Relaxed structures: amorphous SiO2/HfO2 with an oxide layer of 75% Al and 25% U

Each slab has the added oxide between SiO2 below and HfO2 above. Learned potentials melted, quenched and relaxed it. DFT then relaxed only its middle, for up to 12 steps.

A slab (Al6Hf24O111Si24U2), relaxed in r2SCAN:
167
Lattice="10.5 0 0 0 10.5 0 0 0 29" pbc="T T F"
O 3.967 4.629 5.127
O 3.258 1.998 5.362
O 1.226 3.705 5.418
O 4.621 7.228 5.46
Si 2.859 3.557 5.722
O 6.643 5.344 5.79
Si 5.016 5.669 5.874
O 6.356 9.007 6.124
O 9.648 1.973 6.19
O 9.304 4.615 6.17
O 8.404 7.239 6.228
O 3.869 9.921 6.179
Si 10.417 3.417 6.401
Si 4.815 8.59 6.394
O 8.76 9.915 6.351
Si 3.644 0.997 6.609
Si 8.084 5.656 6.555
Si 7.81 8.662 6.756
Si 8.967 0.831 7.139
O 5.014 1.647 7.197
O 2.965 3.715 7.333
O 4.716 5.544 7.452
O 7.546 1.38 7.697
O 2.458 1.23 7.751
O 0.539 3.223 7.919
O 4.599 8.04 7.923
O 2.336 6.853 8.107
O 8.011 5.58 8.183
Si 6.07 1.26 8.344
Si 2.073 2.758 8.286
Si 3.93 6.607 8.349
O 9.85 0.458 8.433
O 7.625 8.585 8.389
O 5.637 10.237 8.713
O 10.43 6.488 8.907
O 0.984 8.976 8.999
Si 1.232 7.391 9.177
Si 9.015 5.894 9.462
Si 6.636 9.258 9.509
O 5.984 2.301 9.585
Si 0.13 10.177 9.607
O 2.354 2.992 9.841
O 4.212 6.116 9.894
O 1.111 0.767 10.278
O 9.504 4.599 10.414
O 5.922 8.206 10.456
O 7.474 10.307 10.45
O 8.27 6.73 10.572
O 1.739 7.135 10.653
O 9.835 9.527 10.853
Si 1.62 2.089 10.961
Si 5.724 2.637 11.123
O 4.602 3.827 11.216
Si 4.549 5.449 11.301
Al 6.997 7.365 11.519
O 0.492 2.955 11.7
Si 8.473 9.869 11.667
Si 10.165 4.32 11.835
O 5.299 1.256 11.88
O 6.949 3.312 11.958
O 2.666 1.735 12.122
O 5.909 5.999 12.064
Al 1.793 6.78 12.278
O 3.274 5.657 12.406
O 7.833 8.607 12.447
O 0.597 5.468 12.628
O 8.749 0.631 12.651
Si 4.904 0.493 13.238
O 9.295 4.004 13.227
O 3.948 9.684 13.174
O 1.79 8.163 13.292
Si 2.558 1.669 13.725
U 6.95 4.407 13.78
O 6.313 0.069 13.937
Al 3.264 4.59 13.87
Al 7.854 1.053 14.017
Si 2.563 9.342 14.031
O 1.751 0.324 14.136
O 4.099 1.529 14.216
O 2.075 3.183 14.184
O 4.932 4.327 14.152
O 7.851 5.994 14.152
O 7.18 2.578 14.507
U 0.185 4.548 14.914
O 2.3 5.581 14.979
O 7.529 8.158 15.411
Al 6.745 9.658 15.384
O 8.276 0.211 15.543
O 10.137 6.3 15.488
O 2.887 8.924 15.54
O 9.042 3.902 15.89
O 6.612 5.347 16.343
Hf 8.257 6.761 16.386
O 5.458 9.657 16.491
O 0.952 4.293 16.816
Hf 2.494 5.589 17.006
O 4.185 4.192 17.094
Al 2.383 8.951 17.151
Hf 9.339 10.227 17.228
Si 5.388 5.324 17.375
O 4.383 6.656 17.431
O 9.475 8.187 17.467
O 0.891 9.803 17.516
O 10.062 1.7 17.697
O 1.838 7.314 17.716
Hf 8.831 3.366 17.875
O 7.129 2.562 17.984
O 7.019 7.431 17.989
O 3.66 1.592 18.236
O 7.484 10.316 18.206
Hf 5.816 9.062 18.261
O 8.614 5.273 18.466
O 3.638 9.079 18.513
Hf 3.895 3.363 19.043
O 5.73 5.058 18.963
O 2.815 5.141 19.085
Hf 0.179 8.458 19.212
O 9.646 10.181 19.395
Hf 7.033 1.315 19.544
Hf 3.552 6.985 19.489
Hf 0.349 1.285 19.599
Hf 7.386 6.38 19.611
Hf 3.506 0.381 19.751
O 5.514 10.425 19.785
O 1.636 10.266 19.936
O 8.953 2.413 19.958
O 2.094 2.459 20.025
O 5.463 7.622 20.027
O 5.403 2.543 20.109
O 8.964 7.62 20.079
O 1.868 7.72 20.165
O 0.191 1.238 21.71
O 3.696 1.239 21.715
O 7.193 1.24 21.713
O 0.194 6.488 21.711
O 3.695 6.489 21.714
O 7.189 6.489 21.715
O 0.195 3.764 21.906
O 3.697 3.766 21.906
O 7.19 3.766 21.908
O 0.194 9.015 21.906
O 3.696 9.015 21.907
O 7.192 9.017 21.905
Hf 1.946 2.65 22.194
Hf 5.443 2.648 22.198
Hf 8.943 2.65 22.195
Hf 1.944 7.901 22.192
Hf 5.444 7.899 22.196
Hf 8.943 7.901 22.195
Hf 0.195 5.235 23.294
Hf 3.696 5.235 23.297
Hf 7.193 5.234 23.299
Hf 0.195 10.488 23.295
Hf 3.696 10.485 23.298
Hf 7.194 10.486 23.297
O 1.94 1.281 23.668
O 5.448 1.279 23.674
O 8.946 1.28 23.67
O 1.947 4.087 23.721
O 5.442 4.085 23.729
O 8.943 4.086 23.721
O 1.941 6.529 23.664
O 5.444 6.528 23.672
O 8.945 6.527 23.665
O 1.946 9.34 23.719
O 5.445 9.336 23.724
O 8.943 9.337 23.721

A slab (Al6Hf24O111Si24U2), relaxed in r2SCAN:
167
Lattice="10.5 0 0 0 10.5 0 0 0 29" pbc="T T F"
O 2.502 4.258 5.037
O 5.231 5.897 5.259
O 10.445 3.09 5.456
Si 3.899 4.96 5.687
O 7.493 2.953 5.881
O 7.966 6.501 5.916
O 4.702 3.563 6.014
Si 1.437 3.488 6.05
Si 9.06 3.06 6.396
Si 6.396 6.218 6.403
O 0.376 6.528 6.429
O 2.119 2.193 6.714
O 3.147 6.063 6.659
Si 6.14 3.351 6.763
Si 9.309 6.097 6.799
O 9.16 4.525 7.04
O 6.425 4.864 7.34
Si 1.668 5.991 7.35
O 5.918 7.503 7.259
O 9.913 9.28 7.267
O 9.197 1.808 7.429
O 1.319 4.409 7.41
O 5.834 2.175 7.833
O 5.696 10.062 7.998
O 3.481 0.656 8.079
O 9.209 6.753 8.247
Si 2.323 1.757 8.267
Si 9.294 8.406 8.42
Si 6.169 8.598 8.419
Si 5.029 0.92 8.498
O 7.749 8.847 8.61
O 0.892 1.212 8.788
O 1.892 6.64 8.829
Si 9.854 1.72 8.912
O 2.972 2.793 9.402
O 10.121 3.209 9.562
O 10.315 8.334 9.714
O 5.301 8.329 9.762
O 9.085 0.854 10.036
Si 0.766 7.057 9.985
O 5.039 1.276 10.085
O 7.928 4.223 10.229
O 5.214 3.905 10.318
Si 4.218 2.63 10.441
O 10.363 5.721 10.443
Si 9.519 4.351 10.48
O 6.451 6.235 10.531
Si 6.506 4.687 10.838
Si 5.5 7.431 11.072
O 1.626 7.546 11.266
Si 8.934 0.587 11.633
O 4.139 6.734 11.58
O 8.641 9.55 11.894
O 3.772 2.456 11.98
O 9.634 3.944 12.148
O 2.111 5.186 12.18
Si 2.649 6.693 12.171
O 7.895 1.655 12.278
O 6.229 8.123 12.296
O 10.307 0.944 12.548
O 6.695 4.405 12.465
Al 7.819 8.394 12.845
Al 8.038 3.249 12.888
Al 0.738 4.456 12.907
Si 3.28 2.88 13.436
O 1.636 3.007 13.367
O 8.508 6.885 13.536
O 2.669 7.33 13.669
O 1.686 9.819 13.721
O 4.172 4.069 14.048
O 0.205 5.384 14.242
U 0.876 1 14.287
O 7.656 9.246 14.409
O 3.234 1.595 14.47
Hf 5.949 4.754 14.532
Si 2.726 8.685 14.522
O 4.136 9.42 14.521
O 7.507 3.435 14.568
Si 9.631 6.451 14.635
O 5.951 1.02 15.022
O 10.433 2.34 15.236
O 6.119 6.63 15.221
O 10.063 7.878 15.248
Si 7.117 10.426 15.33
Al 4.262 0.436 15.353
O 8.314 0.834 15.922
O 8.719 5.898 15.963
O 2.067 8.556 15.976
O 0.386 0.119 16.209
U 7.569 7.615 16.206
O 5.786 4.079 16.438
Hf 6.959 2.433 16.482
Al 0.359 8.787 16.509
O 6.417 9.474 16.477
O 3.624 0.27 16.94
Al 9.836 1.554 16.896
O 8.695 2.908 17.313
O 9.098 8.877 17.383
O 6.062 1.396 17.813
O 0.584 3.014 18.069
O 0.489 5.673 18.148
O 6.891 7.563 18.082
O 3.668 3.162 18.179
O 3.814 5.687 18.207
O 4.171 8.379 18.206
O 0.932 8.529 18.167
Hf 2.661 9.695 18.306
Hf 9.323 4.483 18.543
Hf 5.784 9.793 18.498
O 9.837 0.643 18.563
Hf 5.359 4.399 18.551
Hf 2.149 4.545 18.604
O 7.351 4.984 18.562
Si 9.041 9.71 18.84
O 7.565 10.122 19.191
O 2.004 0.802 19.397
O 4.354 0.085 19.558
Hf 0.545 7.207 19.708
Hf 0.449 1.957 19.802
Hf 3.846 1.952 19.784
O 9.208 6.203 19.835
Hf 3.933 7.138 19.79
Hf 7.222 6.721 19.918
O 5.43 3.183 20.144
O 5.491 5.789 20.103
O 2.155 5.96 20.064
O 9.555 8.804 20.093
O 2.117 3.254 20.247
O 9.465 3.386 20.174
O 5.768 8.358 20.236
O 2.326 8.512 20.219
O 0.459 2.09 21.894
O 3.957 2.09 21.894
O 7.459 2.093 21.893
O 0.46 7.341 21.896
O 3.958 7.341 21.897
O 7.462 7.342 21.896
O 0.465 4.618 22.091
O 3.963 4.617 22.09
O 7.464 4.619 22.088
O 0.463 9.866 22.09
O 3.962 9.866 22.09
O 7.463 9.868 22.087
Hf 2.213 3.502 22.38
Hf 5.713 3.504 22.378
Hf 9.213 3.504 22.378
Hf 2.212 8.753 22.382
Hf 5.712 8.754 22.379
Hf 9.212 8.754 22.38
Hf 0.463 0.839 23.478
Hf 3.963 0.84 23.478
Hf 7.464 0.84 23.477
Hf 0.465 6.089 23.48
Hf 3.965 6.087 23.48
Hf 7.465 6.088 23.48
O 5.71 2.134 23.849
O 9.21 2.134 23.849
O 2.209 2.132 23.853
O 2.216 4.941 23.905
O 5.716 4.942 23.904
O 9.214 4.942 23.904
O 2.21 7.382 23.855
O 5.711 7.383 23.852
O 9.213 7.383 23.853
O 2.214 10.191 23.904
O 5.715 10.192 23.903
O 9.213 10.192 23.904

A slab (Al6Hf24O111Si24U2), relaxed in r2SCAN:
167
Lattice="10.5 0 0 0 10.5 0 0 0 29" pbc="T T F"
O 4.016 4.548 5.321
O 1.372 5.433 5.44
O 9.2 5.596 5.393
O 5.059 8.904 5.402
O 6.581 5.103 5.527
O 3.246 7.139 5.5
O 7.426 7.683 5.566
O 7.062 10.428 5.639
O 5.934 2.507 5.685
O 8.515 2.015 5.788
O 2.529 9.743 5.779
Si 2.9 5.617 5.908
O 0.161 3.307 5.961
Si 5.436 4.038 5.992
Si 7.759 6.128 5.975
O 0.315 0.647 6.091
Si 0.003 4.905 6.114
Si 3.629 8.592 6.072
Si 6.535 8.962 6.068
Si 7.073 1.446 6.218
Si 9.963 1.967 6.491
Si 1.467 10.311 6.864
O 2.956 5.472 7.534
O 5.168 4.098 7.608
O 7.894 6.068 7.586
O 0.84 8.974 7.582
O 10.377 5.223 7.713
O 3.792 8.636 7.708
O 6.391 8.9 7.707
O 7.075 1.338 7.837
O 2.117 0.875 7.938
O 9.82 1.981 8.111
O 5.305 6.587 8.067
Si 4.356 5.309 8.332
O 4.625 1.343 8.416
Si 5.158 8.145 8.45
Si 9.157 5.873 8.566
O 9.628 7.404 8.989
Si 10.471 8.791 8.989
Si 3.185 1.111 9.095
Si 6.078 1.522 9.095
O 9.548 10.147 9.244
Si 9.682 1.256 9.536
O 8.723 4.936 9.782
O 3.027 2.521 9.896
O 4.117 4.949 9.88
O 5.769 2.88 9.96
O 5.297 8.184 10.071
O 3.149 10.339 10.079
O 6.493 0.386 10.173
O 8.529 2.225 10.239
O 1.026 8.706 10.209
Si 4.29 3.428 10.397
O 0.423 1.415 10.609
Si 8.719 3.757 10.879
Si 2.25 9.349 11.021
O 10.22 3.715 11.545
O 3.203 8.145 11.559
Si 4.818 8.277 11.646
Si 6.433 0.21 11.773
Si 0.189 2.237 12.011
O 4.192 3.378 11.995
O 7.627 4.055 11.989
O 5.123 9.827 12.11
O 1.778 10.217 12.274
O 6.271 1.687 12.525
O 7.713 10.182 12.563
O 5.487 7.373 12.807
O 9.679 1.569 13.032
O 1.57 2.422 12.998
Si 5.021 2.584 13.114
Al 2.409 0.84 13.342
Al 7.244 4.071 13.647
O 4.022 1.435 13.711
Hf 8.056 0.931 14.103
O 5.636 3.647 14.104
O 10.495 4.523 14.27
O 7.78 5.544 14.432
Al 1.432 3.517 14.452
Al 5.813 7.591 14.523
O 8.215 3.04 14.792
O 2.256 0.181 14.95
O 2.599 4.673 15.027
O 7.424 8.24 15.109
O 6.38 0.643 15.191
O 9.373 10.364 15.18
O 4.713 8.79 15.281
Hf 4.461 0.376 15.552
O 9.766 6.995 15.56
U 9.193 4.879 15.671
O 1.011 2.468 15.82
O 5.502 6.464 15.907
Hf 0.587 0.381 15.99
O 4.181 2.12 16.415
Si 2.298 5.369 16.427
U 8.766 8.362 16.537
O 2.565 6.93 16.694
O 0.564 9.056 16.775
O 0.748 5.012 16.925
O 7.978 5.884 17.076
Al 6.248 5.512 17.221
Hf 4.588 7.999 17.209
O 3.602 9.946 17.357
O 9.444 3.648 17.709
O 6.439 3.76 17.724
O 3.012 4.497 17.692
O 8.751 9.941 17.656
O 6.322 8.901 17.756
O 0.27 1.152 17.907
Hf 1.118 3.012 17.886
Hf 4.527 2.886 18.162
Hf 1.331 7.939 18.261
O 5.138 6.274 18.356
O 9.857 7.264 18.385
Al 7.937 3.188 18.587
O 2.675 1.926 18.727
O 3.27 7.88 18.902
O 5.18 1.216 18.952
Hf 3.254 0.037 19.25
O 8.086 1.504 19.163
Hf 10.006 5.371 19.294
Hf 6.559 10.25 19.252
Hf 9.695 0.234 19.381
Hf 3.436 5.808 19.438
O 1.419 6.255 19.421
O 1.212 9.613 19.583
O 0.843 3.842 19.681
O 4.466 4.11 19.841
O 8.337 4.32 19.859
O 8.3 9.407 19.936
O 4.838 9.471 19.933
O 6.5 0.149 21.487
O 9.996 0.15 21.492
O 2.997 0.15 21.489
O 2.998 5.398 21.478
O 6.5 5.399 21.477
O 9.998 5.398 21.476
O 2.998 2.869 21.676
O 6.496 2.87 21.677
O 9.996 2.871 21.678
O 2.998 8.124 21.681
O 6.497 8.123 21.681
O 9.998 8.123 21.682
Hf 1.248 3.984 21.959
Hf 4.747 3.983 21.961
Hf 8.246 3.985 21.959
Hf 1.248 9.238 21.974
Hf 4.748 9.236 21.971
Hf 8.247 9.237 21.973
Hf 2.997 1.401 23.071
Hf 6.497 1.399 23.07
Hf 9.996 1.402 23.073
Hf 2.997 6.646 23.064
Hf 6.497 6.646 23.064
Hf 9.997 6.645 23.064
O 1.248 0.104 23.449
O 4.752 0.102 23.445
O 8.245 0.104 23.448
O 1.247 5.35 23.434
O 4.748 5.35 23.434
O 8.25 5.351 23.434
O 1.248 2.546 23.488
O 4.746 2.544 23.492
O 8.245 2.546 23.489
O 1.248 7.79 23.493
O 4.746 7.79 23.494
O 8.245 7.791 23.492

A slab (Al6Hf24O111Si24U2), relaxed in r2SCAN:
167
Lattice="10.5 0 0 0 10.5 0 0 0 29" pbc="T T F"
O 6.726 3.791 5.127
O 4.233 2.712 5.197
O 1.91 1.123 5.586
O 9.252 4.657 5.623
Si 5.255 3.833 5.812
O 4.84 5.424 5.79
O 0.233 6.815 5.94
O 0.331 9.541 5.962
Si 3.357 1.663 6.113
Si 7.985 3.82 6.154
O 4.16 0.255 6.34
O 8.543 8.26 6.415
O 8.288 2.269 6.473
Si 10.364 5.351 6.578
Si 10.164 8.204 6.575
Si 1.011 0.326 6.687
O 1.026 4.237 6.721
O 6.202 9.382 6.814
O 4.175 7.852 6.946
Si 4.406 6.244 7.156
Si 4.647 9.438 7.194
O 10.489 1.35 7.393
O 2.946 2.609 7.394
O 5.408 3.419 7.408
O 7.623 4.59 7.545
O 3.037 5.492 7.547
Si 7.622 9.087 7.468
Si 8.918 1.454 7.711
Si 2.288 4.052 7.722
O 8.337 10.475 7.805
O 1.908 10.267 7.912
O 9.9 5.67 8.11
O 10.433 8.205 8.189
Si 6.268 4.406 8.398
O 5.475 5.844 8.365
O 4.267 9.809 8.735
O 7.386 8.302 8.853
O 8.599 2.178 9.109
Si 10.288 6.881 9.116
Si 2.853 0 9.231
O 2.049 3.782 9.364
O 3.311 1.485 9.707
O 6.448 3.565 9.732
O 1.177 6.516 9.868
Si 7.817 2.889 10.318
O 9.223 7.194 10.27
Si 7.776 7.943 10.368
Si 2.547 2.694 10.486
O 1.94 10.003 10.519
O 8.524 4.114 11.087
O 6.94 6.831 11.138
O 9.875 0.327 11.188
O 7.476 1.576 11.22
O 7.732 9.354 11.171
O 1.38 1.93 11.36
Si 0.97 0.352 11.547
Si 1.337 6.558 11.474
Si 8.329 0.258 11.651
O 3.507 3.365 11.653
Al 7.598 5.399 11.834
O 2.907 6.621 11.945
O 6.045 4.535 12.023
O 0.656 7.876 12.04
O 0.645 5.194 12.108
O 1.006 10.359 13.126
O 8.149 0.357 13.285
U 4.763 3.82 13.277
O 8.809 5.773 13.313
O 9.764 3.228 13.432
Si 10.251 4.806 13.393
Si 3.291 6.85 13.511
O 5.443 1.94 13.579
Al 0.799 8.607 13.583
O 4.655 7.665 13.666
O 7.195 7.658 13.97
O 3.396 5.316 14.116
Al 6.59 0.697 14.188
O 9.796 8.195 14.325
O 6.088 4.789 14.405
Si 8.644 7.134 14.429
O 2.11 7.605 14.367
U 9.72 1.574 14.676
O 0.482 5.193 14.748
Si 5.816 8.17 14.699
O 5.812 9.771 14.746
O 7.503 1.625 15.354
O 9.984 0.142 15.721
O 8.471 6.567 15.943
O 10.344 2.781 15.995
Hf 1.739 5.957 16.136
O 5.693 7.341 16.109
Hf 6.71 5.408 16.209
O 5.599 3.634 16.622
O 8.057 3.962 16.702
Al 6.997 2.426 16.826
O 3.616 5.857 16.941
O 0.673 7.328 16.892
O 1.087 4.797 17.712
O 7.891 8.858 17.738
O 8.374 1.804 17.937
Hf 9.685 3.681 17.95
Hf 9.415 7.623 17.873
O 5.796 1.634 18.094
O 6.197 5.674 18.17
Hf 4.608 7.223 18.236
O 5.217 9.196 18.295
O 0.273 1.903 18.375
Hf 4.632 3.982 18.398
O 9.171 5.647 18.435
O 10.462 9.4 18.369
O 3.203 2.723 18.585
Al 9.691 0.492 18.748
Al 4.677 0.307 18.782
O 2.812 7.795 18.812
O 2.957 0.19 19.249
O 3.665 5.44 19.427
Hf 1.711 5.62 19.546
Hf 7.035 9.032 19.535
Hf 1.559 9.094 19.61
Hf 1.757 1.984 19.669
Hf 7.183 1.956 19.7
O 8.381 3.671 19.677
Hf 7.541 5.616 19.744
O 8.359 7.478 19.812
O 8.307 0.212 19.852
O 5.808 3.681 20.039
O 0.826 3.849 20.125
O 0.626 7.268 20.097
O 5.787 7.303 20.057
O 5.747 0.339 20.204
O 0.527 0.355 20.231
O 1.764 2.057 21.788
O 7.014 2.06 21.787
O 1.762 5.548 21.789
O 7.013 5.55 21.789
O 1.76 9.048 21.785
O 7.01 9.053 21.784
O 4.487 2.05 21.988
O 9.735 2.051 21.982
O 4.484 5.548 21.988
O 9.734 5.551 21.985
O 4.482 9.046 21.982
O 9.733 9.052 21.976
Hf 0.348 0.301 22.267
Hf 5.596 0.298 22.269
Hf 0.351 3.801 22.271
Hf 5.601 3.8 22.275
Hf 0.347 7.3 22.268
Hf 5.596 7.298 22.271
Hf 3.012 2.047 23.375
Hf 8.262 2.05 23.371
Hf 3.01 5.545 23.376
Hf 8.262 5.55 23.374
Hf 3.009 9.044 23.372
Hf 8.261 9.05 23.367
O 1.714 0.302 23.741
O 6.965 0.304 23.741
O 1.717 3.8 23.749
O 1.713 7.297 23.744
O 6.966 7.305 23.742
O 4.154 0.292 23.794
O 9.406 0.298 23.792
O 4.16 3.796 23.801
O 6.968 3.803 23.75
O 9.41 3.799 23.795
O 4.155 7.297 23.799
O 9.406 7.303 23.793

A slab (Al6Hf24O111Si24U2), relaxed in r2SCAN:
167
Lattice="10.5 0 0 0 10.5 0 0 0 29" pbc="T T F"
O 2.177 1.953 5.028
O 4.917 3.121 5.29
O 10.025 1.533 5.446
O 7.594 2.522 5.543
O 1.139 9.95 5.548
O 7.888 10.375 5.675
Si 1.027 1.058 5.806
Si 3.613 2.255 5.801
O 4.228 0.771 5.975
Si 8.544 1.323 6.091
Si 6.32 3.353 6.127
O 6.665 4.953 6.135
O 7.317 7.693 6.072
O 0.892 7.412 6.287
O 9.104 5.886 6.408
O 3.289 8.769 6.426
O 0.946 4.78 6.629
Si 1.653 8.799 6.595
Si 7.544 6.204 6.715
Si 7.343 9.203 6.675
Si 0.102 6.146 6.937
Si 4.272 9.977 6.945
O 3.107 3.1 7.101
O 5.803 9.532 7.067
O 1.308 1.248 7.412
O 6.145 2.661 7.606
Si 2.081 4.221 7.636
O 8.712 1.345 7.735
O 3.034 5.487 7.992
O 8.376 9.32 7.955
O 1.35 9.315 8.137
O 3.615 0.023 8.33
O 7.179 6.339 8.294
Si 2.012 0.276 8.523
O 10.498 6.438 8.516
Si 8.544 0.18 8.859
O 1.358 3.663 8.976
Si 5.768 3.157 9.131
O 4.813 6.957 9.415
Si 3.37 6.182 9.474
O 4.245 2.868 9.608
O 6.064 4.656 9.616
Si 6.288 6.252 9.601
O 7.197 10.451 9.783
O 9.751 0.152 9.87
O 2.055 7.048 9.949
O 1.734 0.758 10.013
Si 0.496 6.543 10.037
O 6.685 2.326 10.163
Si 1.023 3.591 10.557
O 3.57 5.124 10.68
Si 0.328 0.854 10.838
Si 6.382 0.88 10.79
O 7.164 6.84 10.835
O 9.862 7.424 10.776
O 10.434 2.447 10.909
O 0.544 5.127 10.907
Si 3.829 3.559 11.049
O 4.87 0.445 11.124
O 2.31 3.13 11.445
Si 8.485 7.39 11.657
O 3.003 9.376 12.126
O 0.412 0.075 12.216
O 4.916 3.278 12.176
O 7.005 1.044 12.332
O 8.25 8.837 12.276
Si 4.307 10.198 12.496
O 7.761 3.879 12.558
O 5.567 9.134 12.827
Al 6.435 2.81 12.864
O 8.715 6.365 12.919
Al 1.485 9.427 12.929
O 3.687 6.691 13.002
O 1.088 7.598 13.022
Al 7.174 9.868 13.107
Si 8.702 4.802 13.43
O 10.288 4.4 13.531
O 4.111 0.625 13.804
U 1.704 5.972 13.757
O 2.423 4.371 14.042
U 5.037 7.306 14.327
O 6.444 2.673 14.639
O 5.629 5.454 14.566
O 1.75 9.786 14.605
O 7.376 10.354 14.761
O 9.232 2.068 14.865
O 8.126 4.999 14.995
Hf 0.376 3.034 15.124
O 7.06 7.719 15.061
O 1.899 1.902 15.234
Al 3.098 0.615 15.277
Al 7.677 1.527 15.294
O 3.044 6.763 15.361
O 10.413 7.703 15.423
O 4.924 8.959 15.368
Al 6.364 4.17 15.674
Hf 8.742 6.826 15.812
O 0.635 5.048 15.869
Hf 1.122 9.057 16.349
Hf 6.641 9.341 16.474
O 4.779 4.409 16.748
O 2.99 9.866 16.653
O 4.079 1.474 16.824
O 7.209 0.888 16.941
O 10.335 10.449 16.866
O 7.324 3.434 16.999
O 0.101 2.863 17.23
Hf 3.507 6.101 17.222
O 5.22 7.117 17.255
O 8.105 8.207 17.346
O 9.174 5.867 17.54
O 1.84 7.408 17.625
Hf 0.401 4.737 17.8
Hf 3.899 3.056 17.927
O 2.406 4.511 17.884
Si 7.247 2.171 17.979
O 5.587 9.571 18.237
Hf 0.22 1.119 18.348
Hf 3.628 -0.001 18.45
O 2.187 1.958 18.734
O 5.752 2.267 18.744
O 1.64 10.04 18.716
O 8.684 1.942 18.794
Hf 8.954 7.263 19.026
Hf 5.325 7.681 19.181
O 3.893 6.161 19.351
O 10.181 8.744 19.371
O 0.273 6.16 19.453
O 7.116 6.551 19.514
Hf 1.592 8.14 19.466
O 3.601 8.76 19.571
O 0.24 3.627 20.113
O 3.775 3.553 20.181
O 7.257 3.701 20.316
O 3.8 1.016 20.522
O 0.195 1.153 20.537
O 7.208 1.226 20.716
Hf 1.992 2.571 20.746
Hf 5.576 2.583 20.84
Hf 8.909 2.58 20.82
O 1.958 7.011 21.174
O 5.46 7.01 21.168
O 8.973 7.007 21.173
Hf 0.23 5.473 21.372
Hf 3.73 5.477 21.371
Hf 7.235 5.474 21.37
O 5.469 9.583 21.839
O 1.979 4.488 21.869
O 5.48 4.491 21.868
O 8.979 4.484 21.878
O 1.963 9.582 21.85
O 8.963 9.578 21.853
Hf 0.209 0.18 22.398
Hf 3.71 0.182 22.388
Hf 7.211 0.182 22.399
O 1.969 1.518 22.553
O 5.467 1.518 22.555
O 8.97 1.514 22.571
Hf 1.966 7.913 22.979
Hf 5.467 7.918 22.974
Hf 8.969 7.91 22.981
O 0.22 6.659 23.117
O 3.72 6.663 23.111
O 7.22 6.665 23.108
O 0.215 9.1 23.699
O 3.722 9.104 23.691
O 7.209 9.103 23.699
